Relaxed structures: Fd-3m HfW2(110) on Fm-3m TiN(100)

2 cells of HfW2(110) on 9 of TiN(100), with [1-12] along [011]; the film is strained by +2.9% and −3.0% in the plane and +0.3% along its normal. The learned potential PET-MAD placed the film on the substrate, for up to three pairs of terminations. DFT then relaxed up to 6 Å on each side of the interface, with the rest of the substrate held and the rest of the film rigid, and the same atoms of each slab alone.

The interface (20 Hf, 54 N, 54 Ti and 40 W atoms), relaxed in r2SCAN+rVV10:
168
Lattice="-8.9787 0 0 -2.9929 -8.9787 0 0 0 38.4" pbc="T T F"
N -8.977 -5.986 6.885
N -5.984 -5.986 6.885
N -2.992 -5.986 6.885
N -8.977 -2.993 6.885
N -5.984 -2.993 6.885
N -2.992 -2.993 6.885
N -8.977 0 6.885
N -5.984 0 6.885
N -2.991 0 6.885
Ti -10.475 -7.485 7.068
Ti -7.482 -7.485 7.068
Ti -4.489 -7.485 7.068
Ti -7.482 -4.492 7.068
Ti -4.489 -4.492 7.068
Ti -1.496 -4.492 7.068
Ti -7.482 -1.499 7.068
Ti -4.489 -1.499 7.068
Ti -1.496 -1.499 7.068
N -10.475 -7.484 9.049
N -7.482 -7.484 9.049
N -4.49 -7.484 9.049
N -7.482 -4.491 9.049
N -4.49 -4.491 9.049
N -1.497 -4.491 9.049
N -7.483 -1.498 9.049
N -4.49 -1.498 9.049
N -1.497 -1.498 9.049
Ti -8.981 -5.988 9.069
Ti -5.988 -5.988 9.069
Ti -2.995 -5.988 9.069
Ti -8.981 -2.995 9.069
Ti -5.988 -2.995 9.069
Ti -2.995 -2.995 9.069
Ti -5.988 -0.002 9.069
Ti -2.995 -0.002 9.069
Ti -0.002 -0.002 9.069
Ti -10.478 -7.482 11.149
Ti -7.485 -7.482 11.149
Ti -4.492 -7.482 11.149
Ti -7.485 -4.49 11.149
Ti -4.492 -4.49 11.149
Ti -1.499 -4.49 11.149
Ti -7.485 -1.497 11.149
Ti -4.492 -1.497 11.149
Ti -1.499 -1.497 11.149
N -8.979 -5.987 11.178
N -5.986 -5.987 11.178
N -2.993 -5.987 11.178
N -8.979 -2.994 11.178
N -5.986 -2.994 11.178
N -2.993 -2.994 11.178
N -5.986 -0.001 11.178
N -2.993 -0.001 11.178
N -0.001 -0.001 11.178
N -10.479 -7.491 13.248
N -7.483 -4.482 13.248
Ti -8.974 -8.97 13.283
N -7.483 -7.487 13.263
N -4.493 -7.487 13.259
Ti -8.98 -5.986 13.289
Ti -5.994 -5.986 13.283
Ti -2.989 -5.987 13.283
N -4.49 -4.486 13.259
N -1.5 -4.486 13.263
Ti -8.987 -3.002 13.283
Ti -5.979 -2.978 13.277
Ti -2.991 -2.985 13.291
N -7.484 -1.497 13.274
N -4.489 -1.492 13.283
N -1.5 -1.502 13.283
Ti -2.999 -0.009 13.291
Ti -0.01 -0.016 13.277
Ti -10.496 -7.492 15.338
N -8.981 -5.986 15.35
N -5.978 -5.985 15.338
N -3.005 -5.987 15.338
Ti -7.466 -4.481 15.337
N -8.981 -8.975 15.411
N -5.981 -8.978 15.435
Ti -7.477 -7.508 15.396
Ti -4.493 -7.503 15.37
Ti -4.489 -4.469 15.37
Ti -1.507 -4.465 15.396
N -8.981 -2.998 15.411
N -5.976 -2.979 15.361
N -3.002 -2.994 15.435
Ti -7.484 -1.497 15.402
N -0.015 -0.015 15.361
Ti -4.455 -1.465 15.454
Ti -1.535 -1.529 15.453
Ti -8.981 -5.986 17.32
Ti -2.976 -6.036 17.337
Ti -6.008 -5.934 17.338
Ti -5.978 -2.879 17.397
Ti -8.991 -0.117 17.397
Ti -5.924 -8.88 17.547
Ti -9.041 -8.845 17.502
N -10.538 -7.487 17.511
N -7.426 -4.487 17.509
Ti -8.921 -3.128 17.502
Ti -3.06 -3.091 17.547
N -7.484 -1.497 17.526
N -7.481 -7.409 17.609
N -4.456 -7.439 17.574
N -10.481 -4.563 17.609
N -4.528 -4.533 17.574
N -1.516 -1.559 17.588
N -4.474 -1.434 17.588
W -4.492 -5.987 19.645
W -7.483 -1.497 19.616
W -2.906 -7.986 19.735
W -6.073 -3.983 19.741
Hf -7.507 -6.739 19.769
Hf -10.454 -5.23 19.768
Hf -1.449 -1.823 19.772
Hf -4.542 -1.169 19.772
W -9.715 -8.271 20.973
W -5.25 -8.242 20.962
W -8.247 -3.7 20.973
W -3.735 -3.729 20.962
W -7.487 -8.259 22.339
Hf -2.993 -6.533 22.315
W -8.981 -5.985 22.344
Hf -5.991 -5.436 22.315
W -1.497 -3.71 22.339
Hf -6.008 -2.12 22.349
Hf -8.961 -0.871 22.349
W -2.995 -1.495 22.363
W -9.72 -8.224 23.686
W -5.237 -8.22 23.678
W -8.242 -3.746 23.687
W -3.747 -3.75 23.678
W -2.996 -8.23 25.025
Hf -7.484 -6.545 25.025
W -4.492 -5.985 25.024
Hf -10.479 -5.423 25.025
W -5.988 -3.74 25.025
Hf -1.498 -2.056 25.025
W -7.485 -1.496 25.024
Hf -4.493 -0.934 25.025
W -9.73 -8.23 26.365
W -5.241 -8.229 26.366
W -8.233 -3.739 26.366
W -3.744 -3.741 26.365
W -7.484 -8.23 27.687
Hf -2.999 -6.539 27.739
W -8.98 -5.985 27.679
Hf -5.985 -5.429 27.74
W -1.499 -3.741 27.687
Hf -5.991 -2.049 27.739
W -2.994 -1.496 27.679
Hf -8.978 -0.94 27.74
W -9.73 -8.216 29.067
W -5.236 -8.243 29.062
W -8.229 -3.753 29.062
W -3.744 -3.727 29.067
Hf -7.469 -6.529 30.319
Hf -10.49 -5.439 30.318
Hf -1.483 -2.039 30.319
Hf -4.505 -0.95 30.318
W -2.99 -8.234 30.509
W -4.49 -5.989 30.456
W -5.983 -3.744 30.509
W -7.483 -1.5 30.456
W -5.416 -8.277 31.531
W -9.541 -8.184 31.532
W -8.409 -3.788 31.531
W -3.555 -3.694 31.532

The strained slab of Fd-3m HfW2(110) alone (20 Hf and 40 W atoms), relaxed in r2SCAN+rVV10:
60
Lattice="-8.9787 0 0 -2.9929 -8.9787 0 0 0 25.6" pbc="T T F"
W -3.008 -8.225 6.871
W -6.001 -3.736 6.871
Hf -7.444 -6.487 7.003
W -4.504 -5.98 6.954
Hf -10.543 -5.474 7.003
Hf -1.458 -1.998 7.003
W -7.497 -1.491 6.954
Hf -4.557 -0.985 7.003
W -9.767 -8.234 8.145
W -5.228 -8.216 8.145
W -8.221 -3.727 8.145
W -3.781 -3.745 8.145
W -7.498 -8.225 9.489
Hf -3.025 -6.568 9.51
W -8.994 -5.98 9.499
Hf -5.984 -5.393 9.51
W -1.512 -3.736 9.489
Hf -6.018 -2.078 9.51
W -3.008 -1.491 9.499
Hf -8.977 -0.903 9.51
W -9.735 -8.222 10.866
W -5.26 -8.228 10.866
W -8.253 -3.738 10.866
W -3.749 -3.732 10.866
W -3.008 -8.225 12.196
Hf -7.497 -6.54 12.196
W -4.505 -5.98 12.195
Hf -10.491 -5.419 12.196
W -6.001 -3.736 12.196
Hf -1.511 -2.051 12.196
W -7.498 -1.491 12.195
Hf -4.506 -0.929 12.196
W -9.742 -8.226 13.536
W -5.253 -8.224 13.537
W -8.246 -3.735 13.537
W -3.756 -3.736 13.536
W -8.993 -5.98 14.849
W -3.007 -1.491 14.849
W -7.497 -8.226 14.858
Hf -3.011 -6.534 14.91
Hf -5.997 -5.425 14.911
W -1.511 -3.736 14.858
Hf -6.004 -2.045 14.91
Hf -8.99 -0.935 14.911
W -9.742 -8.212 16.238
W -5.248 -8.238 16.233
W -8.241 -3.749 16.233
W -3.756 -3.722 16.238
Hf -7.482 -6.524 17.489
Hf -10.503 -5.435 17.488
Hf -1.496 -2.035 17.489
Hf -4.517 -0.946 17.488
W -4.503 -5.984 17.626
W -7.496 -1.495 17.626
W -3.003 -8.229 17.68
W -5.996 -3.74 17.68
W -5.429 -8.273 18.701
W -9.553 -8.179 18.703
W -8.422 -3.784 18.701
W -3.568 -3.69 18.703

The interface (20 Hf, 54 N, 54 Ti and 40 W atoms), relaxed in r2SCAN+rVV10:
168
Lattice="-8.9787 0 0 -2.9929 -8.9787 0 0 0 38.4" pbc="T T F"
N -8.977 -5.986 6.959
N -5.984 -5.986 6.959
N -2.992 -5.986 6.959
N -8.977 -2.993 6.959
N -5.984 -2.993 6.959
N -2.992 -2.993 6.959
N -8.977 0 6.959
N -5.984 0 6.959
N -2.991 0 6.959
Ti -10.475 -7.485 7.142
Ti -7.482 -7.485 7.142
Ti -4.489 -7.485 7.142
Ti -7.482 -4.492 7.142
Ti -4.489 -4.492 7.142
Ti -1.496 -4.492 7.142
Ti -7.482 -1.499 7.142
Ti -4.489 -1.499 7.142
Ti -1.496 -1.499 7.142
N -10.475 -7.484 9.123
N -7.482 -7.484 9.123
N -4.49 -7.484 9.123
Ti -8.981 -5.988 9.143
Ti -5.988 -5.988 9.143
Ti -2.995 -5.988 9.143
N -7.482 -4.491 9.123
N -4.49 -4.491 9.123
N -1.497 -4.491 9.123
Ti -8.981 -2.995 9.143
Ti -5.988 -2.995 9.143
Ti -2.995 -2.995 9.143
N -7.483 -1.498 9.123
N -4.49 -1.498 9.123
N -1.497 -1.498 9.123
Ti -5.988 -0.002 9.143
Ti -2.995 -0.002 9.143
Ti -0.002 -0.002 9.143
Ti -10.478 -7.482 11.223
Ti -7.485 -7.482 11.223
Ti -4.492 -7.482 11.223
Ti -7.485 -4.49 11.223
Ti -4.492 -4.49 11.223
Ti -1.499 -4.49 11.223
Ti -7.485 -1.497 11.223
Ti -4.492 -1.497 11.223
Ti -1.499 -1.497 11.223
N -8.979 -5.987 11.252
N -5.986 -5.987 11.252
N -2.993 -5.987 11.252
N -8.979 -2.994 11.252
N -5.986 -2.994 11.252
N -2.993 -2.994 11.252
N -5.986 -0.001 11.252
N -2.993 -0.001 11.252
N -0.001 -0.001 11.252
Ti -8.974 -8.973 13.35
N -7.484 -7.489 13.329
N -7.484 -4.492 13.316
N -4.491 -4.49 13.319
N -1.497 -4.488 13.316
N -1.497 -1.491 13.329
Ti -0.007 -0.007 13.349
N -10.476 -7.486 13.36
N -4.49 -7.486 13.355
Ti -8.976 -5.99 13.351
Ti -5.996 -6.003 13.356
Ti -2.997 -5.986 13.372
Ti -8.984 -2.99 13.351
Ti -5.984 -2.994 13.372
Ti -2.985 -2.978 13.355
N -7.484 -1.494 13.36
N -4.491 -1.495 13.355
Ti -2.994 -0.001 13.354
Ti -7.503 -7.495 15.438
N -5.987 -5.996 15.449
Ti -10.467 -4.506 15.413
Ti -7.493 -4.475 15.413
Ti -4.49 -4.49 15.422
N -2.994 -2.985 15.449
Ti -1.478 -1.485 15.438
N -8.98 -8.977 15.524
Ti -10.476 -7.518 15.535
Ti -4.482 -7.511 15.52
N -8.982 -5.989 15.464
N -2.993 -5.993 15.457
N -8.977 -2.992 15.463
N -5.987 -2.988 15.457
Ti -7.484 -1.462 15.535
Ti -4.499 -1.469 15.52
N -2.994 -0.001 15.511
N -0.001 -0.003 15.523
N -7.482 -7.474 17.517
Ti -6.084 -5.975 17.507
Ti -2.984 -5.867 17.488
N -7.479 -4.498 17.515
N -4.49 -4.49 17.528
N -1.501 -4.482 17.515
Ti -5.996 -3.114 17.488
Ti -2.896 -3.005 17.506
N -1.498 -1.506 17.516
N -10.474 -7.467 17.591
N -4.492 -7.45 17.589
Ti -8.915 -5.926 17.555
Ti -9.044 -3.055 17.554
N -7.485 -1.514 17.591
N -4.487 -1.53 17.589
Ti -8.898 -8.917 17.713
Ti -0.083 -0.065 17.714
Ti -2.994 -0.001 17.688
W -10.255 -7.117 19.581
W -4.697 -7.023 19.56
W -4.28 -1.959 19.56
W -7.701 -1.865 19.582
W -7.504 -6.748 20.642
W -1.469 -2.235 20.643
W -8.976 -4.492 20.692
W -2.991 -0.003 20.806
Hf -2.96 -5.042 20.853
Hf -6.015 -3.941 20.853
Hf -3.013 -8.55 21.065
Hf -5.962 -0.433 21.065
W -3.71 -2.261 22.15
W -9.713 -6.713 22.157
W -5.264 -6.723 22.151
W -8.24 -2.27 22.159
Hf -7.467 -8.399 23.535
W -2.994 -6.737 23.533
Hf -7.482 -5.045 23.463
W -4.487 -4.492 23.495
Hf -1.492 -3.939 23.463
W -5.979 -2.246 23.533
Hf -1.507 -0.585 23.535
W -7.48 -0.002 23.581
W -9.725 -6.738 24.86
W -5.235 -6.736 24.861
W -8.228 -2.246 24.861
W -3.739 -2.248 24.86
Hf -2.991 -8.42 26.201
W -7.48 -6.737 26.201
Hf -2.99 -5.052 26.201
W -8.976 -4.492 26.2
Hf -5.984 -3.93 26.201
W -1.494 -2.248 26.201
Hf -5.983 -0.563 26.201
W -2.99 -0.003 26.2
W -9.732 -6.738 27.525
W -5.226 -6.735 27.523
W -8.218 -2.245 27.523
W -3.746 -2.249 27.525
Hf -7.455 -8.396 28.884
W -2.991 -6.737 28.894
Hf -7.503 -5.079 28.884
W -4.484 -4.492 28.893
Hf -1.47 -3.907 28.884
W -5.984 -2.248 28.894
Hf -1.517 -0.589 28.884
W -7.477 -0.003 28.893
W -9.715 -6.756 30.289
W -5.239 -6.72 30.287
W -3.729 -2.267 30.289
W -8.232 -2.231 30.287
Hf -3.044 -8.441 31.366
Hf -2.935 -5.034 31.365
W -8.972 -4.493 31.404
Hf -6.037 -3.952 31.366
Hf -5.928 -0.545 31.365
W -2.986 -0.004 31.404
W -7.475 -6.738 31.499
W -1.489 -2.249 31.499

The strained slab of Fd-3m HfW2(110) alone (20 Hf and 40 W atoms), relaxed in r2SCAN+rVV10:
60
Lattice="-8.9787 0 0 -2.9929 -8.9787 0 0 0 25.6" pbc="T T F"
W -9.875 -6.748 6.889
W -5.076 -6.731 6.89
W -3.889 -2.259 6.889
W -8.069 -2.241 6.89
W -7.476 -6.74 7.969
W -8.972 -4.495 7.963
W -1.49 -2.25 7.969
W -2.986 -0.005 7.963
Hf -2.978 -8.423 8.115
Hf -2.994 -5.056 8.116
Hf -5.971 -3.933 8.115
Hf -5.987 -0.567 8.115
W -9.708 -6.737 9.366
W -5.243 -6.742 9.367
W -8.236 -2.253 9.367
W -3.722 -2.247 9.366
Hf -7.471 -8.427 10.704
W -2.986 -6.74 10.741
Hf -7.48 -5.052 10.705
W -4.482 -4.495 10.745
Hf -1.485 -3.938 10.704
W -5.979 -2.25 10.741
Hf -1.494 -0.563 10.705
W -7.475 -0.005 10.745
W -9.72 -6.741 12.063
W -5.231 -6.739 12.064
W -3.734 -2.251 12.063
W -8.224 -2.249 12.064
Hf -2.987 -8.423 13.404
W -7.475 -6.74 13.404
Hf -2.985 -5.055 13.404
W -8.972 -4.495 13.403
Hf -5.98 -3.933 13.404
W -1.489 -2.251 13.404
Hf -5.978 -0.566 13.404
W -2.986 -0.006 13.403
W -9.727 -6.741 14.728
W -5.221 -6.738 14.726
W -3.741 -2.252 14.728
W -8.214 -2.248 14.726
Hf -7.451 -8.399 16.088
W -2.986 -6.74 16.097
Hf -7.498 -5.082 16.087
W -4.48 -4.495 16.096
Hf -1.465 -3.91 16.088
W -5.979 -2.251 16.097
Hf -1.512 -0.592 16.087
W -7.473 -0.006 16.096
W -9.71 -6.759 17.493
W -5.234 -6.723 17.491
W -3.725 -2.27 17.493
W -8.227 -2.234 17.491
Hf -3.04 -8.444 18.569
Hf -2.931 -5.037 18.568
W -8.967 -4.496 18.607
Hf -6.033 -3.955 18.569
Hf -5.924 -0.548 18.568
W -2.981 -0.007 18.607
W -7.47 -6.741 18.702
W -1.484 -2.252 18.702

The interface (20 Hf, 54 N, 54 Ti and 40 W atoms), relaxed in r2SCAN+rVV10:
168
Lattice="-8.9787 0 0 -2.9929 -8.9787 0 0 0 38.4" pbc="T T F"
N -8.977 -5.986 6.672
N -5.984 -5.986 6.672
N -2.992 -5.986 6.672
N -8.977 -2.993 6.672
N -5.984 -2.993 6.672
N -2.992 -2.993 6.672
N -8.977 0 6.672
N -5.984 0 6.672
N -2.991 0 6.672
Ti -10.475 -7.485 6.854
Ti -7.482 -7.485 6.854
Ti -4.489 -7.485 6.854
Ti -7.482 -4.492 6.854
Ti -4.489 -4.492 6.854
Ti -1.496 -4.492 6.854
Ti -7.482 -1.499 6.854
Ti -4.489 -1.499 6.854
Ti -1.496 -1.499 6.854
N -10.475 -7.484 8.835
N -7.482 -7.484 8.835
N -4.49 -7.484 8.835
N -7.482 -4.491 8.835
N -4.49 -4.491 8.835
N -1.497 -4.491 8.835
N -7.483 -1.498 8.835
N -4.49 -1.498 8.835
N -1.497 -1.498 8.835
Ti -8.981 -5.988 8.855
Ti -5.988 -5.988 8.855
Ti -2.995 -5.988 8.855
Ti -8.981 -2.995 8.855
Ti -5.988 -2.995 8.855
Ti -2.995 -2.995 8.855
Ti -5.988 -0.002 8.855
Ti -2.995 -0.002 8.855
Ti -0.002 -0.002 8.855
Ti -10.478 -7.482 10.935
Ti -7.485 -7.482 10.935
Ti -4.492 -7.482 10.935
Ti -7.485 -4.49 10.935
Ti -4.492 -4.49 10.935
Ti -1.499 -4.49 10.935
Ti -7.485 -1.497 10.935
Ti -4.492 -1.497 10.935
Ti -1.499 -1.497 10.935
N -8.979 -5.987 10.965
N -5.986 -5.987 10.965
N -2.993 -5.987 10.965
N -8.979 -2.994 10.965
N -5.986 -2.994 10.965
N -2.993 -2.994 10.965
N -5.986 -0.001 10.965
N -2.993 -0.001 10.965
N -0.001 -0.001 10.965
N -10.48 -7.492 13.048
N -10.476 -4.498 13.04
N -7.489 -1.502 13.048
N -4.495 -1.498 13.04
N -1.495 -1.495 13.043
Ti -0.005 -0.009 13.037
Ti -5.983 -8.964 13.086
N -7.479 -7.478 13.077
N -4.492 -7.487 13.057
Ti -8.965 -5.992 13.101
Ti -5.987 -5.975 13.085
Ti -3.008 -5.998 13.078
N -7.482 -4.494 13.069
N -4.497 -4.495 13.057
Ti -8.966 -2.991 13.074
Ti -5.999 -3.012 13.082
Ti -3.004 -2.998 13.071
Ti -5.996 -0.011 13.091
Ti -10.505 -7.509 15.147
Ti -7.545 -1.496 15.143
N -6.004 -0.015 15.146
N -0.002 -0.004 15.14
N -5.976 -8.977 15.179
Ti -7.463 -7.497 15.237
Ti -4.463 -7.505 15.171
N -8.977 -6.015 15.199
N -5.986 -5.995 15.245
N -2.995 -5.996 15.151
Ti -7.501 -4.507 15.182
Ti -4.479 -4.495 15.189
Ti -1.498 -4.481 15.156
N -8.991 -3.005 15.204
N -6.012 -3.001 15.215
N -2.992 -2.985 15.187
Ti -4.487 -1.507 15.158
Ti -1.469 -1.475 15.171
N -1.53 -4.529 17.118
N -4.517 -1.47 17.117
Ti -5.828 -8.859 17.239
Ti -8.896 -6.074 17.249
Ti -3.033 -6.142 17.178
Ti -6.258 -0.071 17.152
N -4.509 -4.455 17.324
Ti -5.991 -3.075 17.301
Ti -8.969 -2.956 17.321
Ti -3.01 -2.896 17.266
N -1.465 -1.462 17.266
N -10.495 -7.559 17.416
N -7.439 -7.506 17.439
N -4.418 -7.473 17.424
Ti -5.978 -5.891 17.395
N -7.533 -4.521 17.435
N -7.566 -1.536 17.403
Ti -0.087 -0.127 18.077
W -1.771 -4.754 19.02
W -4.674 -0.819 18.952
W -7.048 -7.17 19.735
W -8.223 -4.754 19.709
Hf -9.976 -7.554 19.912
Hf -7.027 -1.876 19.927
Hf -4.069 -6.646 20.018
W -0.962 -2.572 20.086
W -2.462 -0.448 20.096
Hf -4.004 -3.274 20.198
W -6.221 -4.921 21.241
W -0.187 -0.312 21.2
W -1.632 -4.848 21.478
W -4.707 -0.352 21.454
Hf -8.406 -6.514 22.616
Hf -8.398 -3.14 22.627
Hf -5.442 -7.672 22.661
W -2.451 -7.099 22.667
W -3.984 -4.888 22.686
W -5.456 -2.624 22.701
Hf -2.44 -2.038 22.72
W -6.969 -0.36 22.655
W -6.201 -4.861 24.006
W -1.692 -4.859 24.035
W -4.706 -0.355 24.042
W -0.201 -0.354 24.007
Hf -9.927 -7.657 25.363
W -6.935 -7.097 25.362
Hf -3.943 -6.535 25.363
W -8.431 -4.853 25.363
Hf -3.941 -3.168 25.363
W -0.949 -2.608 25.362
Hf -6.936 -2.046 25.363
W -2.445 -0.363 25.363
W -6.189 -4.858 26.695
W -1.701 -4.856 26.689
W -4.694 -0.367 26.689
W -0.203 -0.368 26.695
W -2.454 -7.122 28.034
W -3.97 -4.859 28.037
W -5.447 -2.632 28.034
W -6.963 -0.37 28.037
Hf -5.436 -7.662 28.077
Hf -8.399 -6.523 28.058
Hf -8.429 -3.173 28.077
Hf -2.413 -2.034 28.058
W -1.687 -4.875 29.329
W -4.68 -0.386 29.329
W -6.198 -4.843 29.496
W -0.212 -0.354 29.496
Hf -9.867 -7.62 30.615
Hf -3.912 -6.477 30.596
Hf -3.881 -3.13 30.615
Hf -6.904 -1.988 30.596
W -6.953 -7.078 30.678
W -0.967 -2.589 30.678
W -8.397 -4.858 30.769
W -2.412 -0.369 30.769
W -1.741 -4.882 31.796
W -4.734 -0.393 31.796

The strained slab of Fd-3m HfW2(110) alone (20 Hf and 40 W atoms), relaxed in r2SCAN+rVV10:
60
Lattice="-8.9787 0 0 -2.9929 -8.9787 0 0 0 25.92" pbc="T T F"
W -1.823 -4.979 6.484
W -4.816 -0.489 6.484
W -7.013 -7.204 7.624
W -8.473 -4.961 7.564
W -1.027 -2.715 7.624
W -2.487 -0.472 7.565
Hf -9.951 -7.728 7.704
Hf -3.991 -6.606 7.68
Hf -3.965 -3.238 7.704
Hf -6.983 -2.117 7.68
W -6.29 -4.986 8.856
W -0.304 -0.497 8.856
W -1.747 -4.971 8.972
W -4.74 -0.482 8.972
Hf -5.5 -7.786 10.248
Hf -8.493 -3.296 10.249
W -2.522 -7.216 10.28
Hf -8.484 -6.651 10.275
W -4.03 -4.973 10.276
W -5.515 -2.728 10.28
Hf -2.498 -2.161 10.275
W -7.023 -0.484 10.276
W -6.261 -4.972 11.613
W -1.764 -4.972 11.626
W -4.757 -0.483 11.626
W -0.276 -0.483 11.613
Hf -10 -7.782 12.961
W -7.008 -7.222 12.96
Hf -4.016 -6.66 12.961
W -8.504 -4.977 12.961
Hf -4.014 -3.292 12.961
W -1.022 -2.732 12.96
Hf -7.009 -2.171 12.961
W -2.518 -0.488 12.961
W -6.262 -4.982 14.293
W -1.774 -4.981 14.287
W -4.767 -0.491 14.287
W -0.276 -0.493 14.293
W -2.527 -7.247 15.632
W -4.043 -4.984 15.635
W -5.52 -2.757 15.632
W -7.036 -0.495 15.635
Hf -5.509 -7.787 15.675
Hf -8.472 -6.648 15.656
Hf -8.502 -3.297 15.675
Hf -2.486 -2.159 15.656
W -1.76 -5 16.927
W -4.753 -0.511 16.927
W -6.271 -4.968 17.093
W -0.285 -0.479 17.093
Hf -9.94 -7.744 18.213
Hf -3.985 -6.601 18.193
Hf -3.954 -3.255 18.213
Hf -6.978 -2.112 18.193
W -7.026 -7.203 18.276
W -1.04 -2.714 18.276
W -8.47 -4.983 18.367
W -2.485 -0.494 18.367
W -1.814 -5.007 19.394
W -4.807 -0.518 19.394
